Relaxed structures from a DFT study of SiH3N(C(CH3)(NCH(CH3)2))(CH(CH3)2) adsorbed on Ni/Si-terminated NiSi(111)

They can include metastable forms and reference structures, such as a clean host or a free molecule. Learned potentials proposed many of the starting structures, and made any amorphous part.

A slab (C8H20N2Ni56Si65), relaxed in rev-vdW-DF2 with the first 68 atoms held:
151
Lattice="12.7812 0 0 -2.3901 12.0786 0 0 0 27.5" pbc="T T F"
Si 12.391 1.375 6
Si 5.402 4.395 6
Si 11.195 7.415 6
Si 4.207 10.434 6
Ni 7.761 0.351 6.214
Ni 0.773 3.371 6.214
Ni 6.566 6.391 6.214
Ni -0.422 9.41 6.214
Si 2.795 2.331 6.349
Si 8.588 5.351 6.349
Si 1.6 8.37 6.349
Si 7.393 11.39 6.349
Si 8.068 2.721 6.425
Si 1.08 5.741 6.425
Si 6.873 8.76 6.425
Si -0.115 11.78 6.425
Ni 10.09 1.681 6.56
Ni 3.102 4.701 6.56
Ni 8.895 7.721 6.56
Ni 1.907 10.74 6.56
Si 5.46 0.657 6.774
Si 11.253 3.677 6.774
Si 4.265 6.697 6.774
Si 10.058 9.716 6.774
Ni 4.741 2.824 7.511
Ni 10.534 5.844 7.511
Ni 3.546 8.863 7.511
Ni 9.339 11.883 7.511
Ni 1.213 1.257 7.78
Ni 7.007 4.277 7.78
Ni 0.018 7.296 7.78
Ni 5.811 10.316 7.78
Si 7.483 0.404 8.517
Si 0.494 3.424 8.517
Si 6.288 6.443 8.517
Si -0.701 9.463 8.517
Ni 8.646 2.4 8.731
Ni 1.658 5.42 8.731
Ni 7.451 8.439 8.731
Ni 0.463 11.459 8.731
Si 10.668 1.36 8.866
Si 3.16 1.75 8.942
Si 3.68 4.379 8.866
Si 8.953 4.77 8.942
Si 9.473 7.399 8.866
Si 1.965 7.789 8.942
Si 2.485 10.419 8.866
Si 7.758 10.809 8.942
Ni 5.182 0.71 9.077
Ni 10.975 3.73 9.077
Ni 3.987 6.749 9.077
Ni 9.78 9.769 9.077
Si 6.345 2.706 9.291
Si -0.643 5.725 9.291
Si 5.15 8.745 9.291
Si -1.838 11.765 9.291
Ni -0.167 1.853 10.028
Ni 5.627 4.873 10.028
Ni -1.362 7.892 10.028
Ni 4.432 10.912 10.028
Ni 9.087 0.286 10.296
Ni 2.099 3.305 10.296
Ni 7.892 6.325 10.296
Ni 0.903 9.345 10.296
Si 8.368 2.453 11.033
Si 1.38 5.472 11.033
Si 7.173 8.492 11.033
Si 0.185 11.512 11.033
Ni 9.53 4.437 11.229
Ni 2.533 7.457 11.203
Ni 8.323 10.481 11.224
Ni 3.72 1.45 11.267
Si 5.731 0.365 11.415
Si 11.563 3.385 11.441
Si 4.542 6.402 11.416
Si 10.333 9.417 11.411
Si 11.011 0.777 11.483
Si 4.034 3.81 11.465
Si 9.821 6.808 11.488
Si 2.829 9.829 11.492
Ni 6.054 2.745 11.576
Ni -0.933 5.759 11.575
Ni 4.854 8.782 11.571
Ni -2.141 11.802 11.563
Si 1.429 1.724 11.771
Si 7.239 4.745 11.79
Si 0.247 7.762 11.783
Si 6.038 10.78 11.792
Ni 7.687 0.879 12.522
Ni 6.49 6.924 12.529
Ni -0.506 9.947 12.538
Ni 0.704 3.929 12.651
Ni 9.929 2.329 12.853
Ni 2.954 5.342 12.871
Ni 8.731 8.371 12.852
Ni 1.748 11.388 12.864
Si 3.381 1.363 13.65
Si 9.215 4.397 13.623
Si 2.224 7.42 13.571
Si 8.01 10.429 13.625
Ni 11.482 0.461 13.717
Ni 4.523 3.446 13.678
Ni 10.272 6.522 13.728
Ni 3.321 9.52 13.722
Si 6.457 2.323 13.929
Si -0.612 5.383 13.93
Si 5.246 8.367 13.941
Si -1.768 11.402 13.89
Ni 1.025 1.616 13.953
Si 11.86 2.832 14.035
Ni 6.854 4.606 13.984
Si 4.922 5.836 13.994
Ni -0.162 7.661 13.969
Si 10.681 8.885 14.013
Ni 5.654 10.654 13.985
Si 3.721 11.889 14.004
Si 1.098 9.555 14.237
Si 9.262 0.51 14.254
Si 2.337 3.542 14.329
Si 8.053 6.553 14.263
H 1.331 5.644 15.53
H 1.42 1.519 16.11
H 0.411 11.524 16.079
N 2.376 4.01 16.199
H 3.647 6.494 16.341
C 1.77 5.355 16.498
H 2.179 7.45 16.596
H 4.967 0.012 16.674
C 2.69 6.517 16.883
H -1.141 11.29 16.907
C 1.961 1.224 17.035
C -0.172 11.809 16.967
N 3.24 2.014 17.098
C 3.149 3.378 17.081
H -0.105 4.439 17.132
H 5.861 2.207 17.255
Si 4.789 1.216 17.521
C 0.606 5.205 17.475
H 0.067 6.163 17.531
H 4.661 4.823 17.643
H 0.343 11.434 17.868
H 2.891 6.575 17.962
C 3.948 4.129 18.111
H 0.134 1.036 18.167
C 1.095 1.564 18.248
H 0.882 2.638 18.309
H 0.948 4.949 18.491
H 3.271 4.716 18.746
H 4.487 3.441 18.771
H 4.785 0.833 18.967
H 1.588 1.248 19.181

A slab (C8H20N2Ni56Si65), relaxed in rev-vdW-DF2 with the first 68 atoms held:
151
Lattice="12.7812 0 0 -2.3901 12.0786 0 0 0 27.5" pbc="T T F"
Si 12.391 1.375 6
Si 5.402 4.395 6
Si 11.195 7.415 6
Si 4.207 10.434 6
Ni 7.761 0.351 6.214
Ni 0.773 3.371 6.214
Ni 6.566 6.391 6.214
Ni -0.422 9.41 6.214
Si 2.795 2.331 6.349
Si 8.588 5.351 6.349
Si 1.6 8.37 6.349
Si 7.393 11.39 6.349
Si 8.068 2.721 6.425
Si 1.08 5.741 6.425
Si 6.873 8.76 6.425
Si -0.115 11.78 6.425
Ni 10.09 1.681 6.56
Ni 3.102 4.701 6.56
Ni 8.895 7.721 6.56
Ni 1.907 10.74 6.56
Si 5.46 0.657 6.774
Si 11.253 3.677 6.774
Si 4.265 6.697 6.774
Si 10.058 9.716 6.774
Ni 4.741 2.824 7.511
Ni 10.534 5.844 7.511
Ni 3.546 8.863 7.511
Ni 9.339 11.883 7.511
Ni 1.213 1.257 7.78
Ni 7.007 4.277 7.78
Ni 0.018 7.296 7.78
Ni 5.811 10.316 7.78
Si 7.483 0.404 8.517
Si 0.494 3.424 8.517
Si 6.288 6.443 8.517
Si -0.701 9.463 8.517
Ni 8.646 2.4 8.731
Ni 1.658 5.42 8.731
Ni 7.451 8.439 8.731
Ni 0.463 11.459 8.731
Si 10.668 1.36 8.866
Si 3.16 1.75 8.942
Si 3.68 4.379 8.866
Si 8.953 4.77 8.942
Si 9.473 7.399 8.866
Si 1.965 7.789 8.942
Si 2.485 10.419 8.866
Si 7.758 10.809 8.942
Ni 5.182 0.71 9.077
Ni 10.975 3.73 9.077
Ni 3.987 6.749 9.077
Ni 9.78 9.769 9.077
Si 6.345 2.706 9.291
Si -0.643 5.725 9.291
Si 5.15 8.745 9.291
Si -1.838 11.765 9.291
Ni -0.167 1.853 10.028
Ni 5.627 4.873 10.028
Ni -1.362 7.892 10.028
Ni 4.432 10.912 10.028
Ni 9.087 0.286 10.296
Ni 2.099 3.305 10.296
Ni 7.892 6.325 10.296
Ni 0.903 9.345 10.296
Si 8.368 2.453 11.033
Si 1.38 5.472 11.033
Si 7.173 8.492 11.033
Si 0.185 11.512 11.033
Ni 3.721 1.423 11.216
Ni 9.521 4.431 11.208
Ni 2.525 7.464 11.226
Ni 8.349 10.496 11.224
Si 5.717 0.361 11.414
Si 11.535 3.379 11.42
Si 4.529 6.395 11.41
Si 10.352 9.422 11.418
Si 11.02 0.784 11.501
Si 4.031 3.781 11.485
Si 9.819 6.805 11.495
Si 2.816 9.836 11.508
Ni 6.053 2.724 11.559
Ni -0.937 5.761 11.575
Ni 4.848 8.776 11.57
Ni -2.137 11.813 11.597
Si 6.074 10.746 11.71
Si 1.443 1.731 11.795
Si 7.233 4.737 11.771
Si 0.239 7.772 11.796
Ni 6.487 6.896 12.507
Ni 7.647 0.878 12.551
Ni 0.687 3.914 12.561
Ni -0.502 9.968 12.556
Ni 9.909 2.336 12.859
Ni 2.953 5.33 12.859
Ni 8.744 8.376 12.853
Ni 1.803 11.408 12.942
Si 3.409 1.365 13.608
Si 9.217 4.434 13.578
Si 2.199 7.385 13.634
Si 8.004 10.451 13.591
Ni 4.567 3.436 13.705
Ni 10.296 6.526 13.734
Ni 3.303 9.485 13.746
Ni 11.407 0.477 13.781
Ni 5.669 10.523 13.849
Si -0.56 5.376 13.945
Si 5.171 8.264 13.916
Ni 1.027 1.612 13.98
Si 6.602 2.398 13.973
Si 11.862 2.842 14.011
Ni 6.868 4.655 13.966
Si 4.907 5.813 14.031
Ni -0.157 7.659 13.986
Si 10.688 8.898 14.034
Si -1.804 11.419 13.965
Si 3.815 11.802 14.053
Si 2.321 3.509 14.237
Si 9.132 0.546 14.274
Si 8.063 6.589 14.263
Si 1.087 9.565 14.256
N 6.604 1.096 15.448
H 5.975 10.513 15.721
H 4.619 1.504 15.763
H 8.37 3.105 15.788
C 8.151 0.933 16.016
C 5.475 1.315 16.439
C 8.642 2.304 16.489
H 9.741 2.286 16.567
H 7.816 9.239 16.648
H 8.302 10.955 16.57
H 2.612 11.271 16.611
H 5.916 3.441 16.715
C 6.156 10.627 16.819
C 7.617 10.243 17.058
N 5.892 12.065 17.095
H 5.468 8.622 17.182
H 4.157 9.816 17.154
C 5.101 0.081 17.253
C 5.594 2.569 17.302
H 8.229 2.594 17.465
C 5.191 9.646 17.479
H 4.119 0.259 17.718
H 4.595 2.796 17.706
H 3.434 11.94 18.047
H 7.856 10.214 18.133
H 6.268 2.431 18.156
H 5.234 9.696 18.576
Si 8.688 0.495 18.737
H 10.029 1.143 18.848
H 7.671 1.416 19.319
H 6.303 11.34 19.564

A slab (C8H20N2Ni56Si65), relaxed in rev-vdW-DF2 with the first 68 atoms held:
151
Lattice="12.7812 0 0 -2.3901 12.0786 0 0 0 27.5" pbc="T T F"
Si 12.391 1.375 6
Si 5.402 4.395 6
Si 11.195 7.415 6
Si 4.207 10.434 6
Ni 7.761 0.351 6.214
Ni 0.773 3.371 6.214
Ni 6.566 6.391 6.214
Ni -0.422 9.41 6.214
Si 2.795 2.331 6.349
Si 8.588 5.351 6.349
Si 1.6 8.37 6.349
Si 7.393 11.39 6.349
Si 8.068 2.721 6.425
Si 1.08 5.741 6.425
Si 6.873 8.76 6.425
Si -0.115 11.78 6.425
Ni 10.09 1.681 6.56
Ni 3.102 4.701 6.56
Ni 8.895 7.721 6.56
Ni 1.907 10.74 6.56
Si 5.46 0.657 6.774
Si 11.253 3.677 6.774
Si 4.265 6.697 6.774
Si 10.058 9.716 6.774
Ni 4.741 2.824 7.511
Ni 10.534 5.844 7.511
Ni 3.546 8.863 7.511
Ni 9.339 11.883 7.511
Ni 1.213 1.257 7.78
Ni 7.007 4.277 7.78
Ni 0.018 7.296 7.78
Ni 5.811 10.316 7.78
Si 7.483 0.404 8.517
Si 0.494 3.424 8.517
Si 6.288 6.443 8.517
Si -0.701 9.463 8.517
Ni 8.646 2.4 8.731
Ni 1.658 5.42 8.731
Ni 7.451 8.439 8.731
Ni 0.463 11.459 8.731
Si 10.668 1.36 8.866
Si 3.16 1.75 8.942
Si 3.68 4.379 8.866
Si 8.953 4.77 8.942
Si 9.473 7.399 8.866
Si 1.965 7.789 8.942
Si 2.485 10.419 8.866
Si 7.758 10.809 8.942
Ni 5.182 0.71 9.077
Ni 10.975 3.73 9.077
Ni 3.987 6.749 9.077
Ni 9.78 9.769 9.077
Si 6.345 2.706 9.291
Si -0.643 5.725 9.291
Si 5.15 8.745 9.291
Si -1.838 11.765 9.291
Ni -0.167 1.853 10.028
Ni 5.627 4.873 10.028
Ni -1.362 7.892 10.028
Ni 4.432 10.912 10.028
Ni 9.087 0.286 10.296
Ni 2.099 3.305 10.296
Ni 7.892 6.325 10.296
Ni 0.903 9.345 10.296
Si 8.368 2.453 11.033
Si 1.38 5.472 11.033
Si 7.173 8.492 11.033
Si 0.185 11.512 11.033
Ni 9.529 4.437 11.229
Ni 2.533 7.457 11.203
Ni 8.323 10.482 11.224
Ni 3.72 1.45 11.267
Si 5.731 0.365 11.415
Si 11.562 3.385 11.441
Si 4.542 6.402 11.416
Si 10.333 9.417 11.411
Si 11.011 0.778 11.483
Si 4.034 3.81 11.465
Si 9.82 6.809 11.488
Si 2.829 9.829 11.493
Ni 6.054 2.745 11.577
Ni -0.933 5.759 11.575
Ni 4.854 8.782 11.571
Ni -2.141 11.802 11.562
Si 1.429 1.723 11.771
Si 7.239 4.745 11.79
Si 0.247 7.762 11.783
Si 6.038 10.78 11.792
Ni 7.687 0.88 12.522
Ni 6.49 6.924 12.529
Ni -0.506 9.947 12.538
Ni 0.704 3.929 12.651
Ni 9.929 2.329 12.853
Ni 2.954 5.343 12.871
Ni 8.73 8.371 12.852
Ni 1.748 11.388 12.865
Si 9.215 4.398 13.623
Si 2.224 7.422 13.571
Si 8.01 10.429 13.625
Ni 11.482 0.461 13.717
Si 3.381 1.363 13.651
Ni 4.522 3.447 13.678
Ni 10.272 6.522 13.728
Ni 3.321 9.521 13.723
Si 6.456 2.323 13.929
Si -0.612 5.383 13.929
Si 5.246 8.367 13.94
Si -1.767 11.403 13.89
Ni 1.025 1.616 13.953
Si 11.86 2.832 14.035
Ni 6.854 4.607 13.984
Si 4.922 5.837 13.995
Ni -0.162 7.662 13.969
Si 10.681 8.885 14.012
Ni 5.654 10.655 13.985
Si 3.721 11.89 14.004
Si 1.098 9.556 14.239
Si 9.262 0.511 14.254
Si 2.337 3.543 14.327
Si 8.053 6.554 14.263
H 1.332 5.647 15.526
H 1.412 1.521 16.108
H 0.403 11.524 16.079
N 2.372 4.012 16.199
H 3.645 6.496 16.345
C 1.767 5.357 16.496
H 2.177 7.452 16.597
H 4.96 0.015 16.671
C 2.687 6.519 16.885
H -1.15 11.291 16.906
C 1.952 1.226 17.034
C -0.181 11.81 16.967
N 3.232 2.014 17.098
C 3.142 3.378 17.082
H -0.111 4.442 17.123
H 5.851 2.21 17.259
Si 4.78 1.216 17.521
C 0.599 5.209 17.468
H 0.06 6.167 17.52
H 4.652 4.824 17.649
H 0.333 11.436 17.868
H 2.885 6.576 17.963
C 3.938 4.129 18.114
H 0.122 1.039 18.16
C 1.083 1.566 18.244
H 0.872 2.641 18.305
H 0.937 4.953 18.486
H 3.259 4.715 18.749
H 4.476 3.441 18.775
H 4.776 0.829 18.966
H 1.573 1.249 19.179
